Relaxed structures: KAt

Films of KAt were cut with (001) or (110) faces. Each has the bulk's composition, and bare surfaces. The in-plane lattice was held at the bulk's, and all atoms relaxed.

KAt (Fm-3m), relaxed in r2SCAN+D3(BJ)-ATM (our DFT code):
{"group": "Fm-3m", "cell": {"a": 7.212}, "sites": [["At", "4b", 0, 0, 0.5], ["K", "4a", 0, 0, 0]]}

KAt (Fm-3m), relaxed in TM (VASP):
{"group": "Fm-3m", "cell": {"a": 7.162}, "sites": [["At", "4b", 0, 0, 0.5], ["K", "4a", 0, 0, 0]]}

The (001) surface of KAt (Fm-3m), 14.4 Å film, relaxed in HSE06 (our DFT code):
8
Lattice="5.1818 0 0 0 5.1818 0 0 0 23.7843" pbc="T T F"
At 0 0 6.347
K 2.591 2.591 6.488
K 0 0 10.019
At 2.591 2.591 10.092
At 0 0 13.692
K 2.591 2.591 13.765
K 0 0 17.297
At 2.591 2.591 17.437

The (001) surface of KAt (Fm-3m), 14.4 Å film, relaxed in PBEsol (our DFT code):
8
Lattice="5.0804 0 0 0 5.0804 0 0 0 23.7843" pbc="T T F"
At 0 0 6.456
K 2.54 2.54 6.582
K 0 0 10.061
At 2.54 2.54 10.127
At 0 0 13.658
K 2.54 2.54 13.723
K 0 0 17.202
At 2.54 2.54 17.328

The (001) surface of KAt (Fm-3m), 14.4 Å film, relaxed in r2SCAN (our DFT code):
8
Lattice="5.146 0 0 0 5.146 0 0 0 23.7843" pbc="T T F"
At 0 0 6.391
K 2.573 2.573 6.51
K 0 0 10.039
At 2.573 2.573 10.102
At 0 0 13.683
K 2.573 2.573 13.745
K 0 0 17.274
At 2.573 2.573 17.393

The (001) surface of KAt (Fm-3m), 14.4 Å film, relaxed in r2SCAN+D3(BJ)-ATM (our DFT code):
8
Lattice="5.0999 0 0 0 5.0999 0 0 0 23.7843" pbc="T T F"
At 0 0 6.428
K 2.55 2.55 6.541
K 0 0 10.053
At 2.55 2.55 10.115
At 0 0 13.669
K 2.55 2.55 13.731
K 0 0 17.243
At 2.55 2.55 17.357

The (001) surface of KAt (Fm-3m), 14.4 Å film, relaxed in TM (VASP):
8
Lattice="5.0654 0 0 0 5.0654 0 0 0 23.7843" pbc="T T F"
At 0 0 6.479
K 2.533 2.533 6.577
K 0 0 10.069
At 2.533 2.533 10.127
At 0 0 13.657
K 2.533 2.533 13.716
K 0 0 17.207
At 2.533 2.533 17.305

The (110) surface of KAt (Fm-3m), 12.7 Å film, relaxed in HSE06 (our DFT code):
10
Lattice="5.1818 0 0 0 7.3282 0 0 0 23.1675" pbc="T T F"
At 2.591 0 6.39
K 2.591 3.664 6.593
K 0 0 8.906
At 0 3.664 9.005
At 2.591 0 11.584
K 2.591 3.664 11.584
At 0 3.664 14.163
K 0 0 14.261
K 2.591 3.664 16.574
At 2.591 0 16.778

The (110) surface of KAt (Fm-3m), 12.7 Å film, relaxed in PBEsol (our DFT code):
10
Lattice="5.0804 0 0 0 7.1847 0 0 0 23.1675" pbc="T T F"
At 2.54 0 6.486
K 2.54 3.592 6.664
K 0 0 8.973
At 0 3.592 9.056
At 2.54 0 11.584
K 2.54 3.592 11.584
At 0 3.592 14.111
K 0 0 14.195
K 2.54 3.592 16.504
At 2.54 0 16.681

The (110) surface of KAt (Fm-3m), 12.7 Å film, relaxed in r2SCAN (our DFT code):
10
Lattice="5.146 0 0 0 7.2775 0 0 0 23.1675" pbc="T T F"
At 2.573 0 6.423
K 2.573 3.639 6.598
K 0 0 8.939
At 0 3.639 9.026
At 2.573 0 11.584
K 2.573 3.639 11.584
At 0 3.639 14.142
K 0 0 14.229
K 2.573 3.639 16.57
At 2.573 0 16.745

The (110) surface of KAt (Fm-3m), 12.7 Å film, relaxed in r2SCAN+D3(BJ)-ATM (our DFT code):
10
Lattice="5.0999 0 0 0 7.2123 0 0 0 23.1675" pbc="T T F"
At 2.55 0 6.443
K 2.55 3.606 6.61
K 0 0 8.962
At 0 3.606 9.045
At 2.55 0 11.584
K 2.55 3.606 11.584
At 0 3.606 14.123
K 0 0 14.206
K 2.55 3.606 16.558
At 2.55 0 16.724

The (110) surface of KAt (Fm-3m), 12.7 Å film, relaxed in TM (VASP):
10
Lattice="5.0654 0 0 0 7.1636 0 0 0 23.1675" pbc="T T F"
At 2.533 0 6.493
K 2.533 3.582 6.642
K 0 0 8.99
At 0 3.582 9.068
At 2.533 0 11.584
K 2.533 3.582 11.584
At 0 3.582 14.1
K 0 0 14.178
K 2.533 3.582 16.525
At 2.533 0 16.674
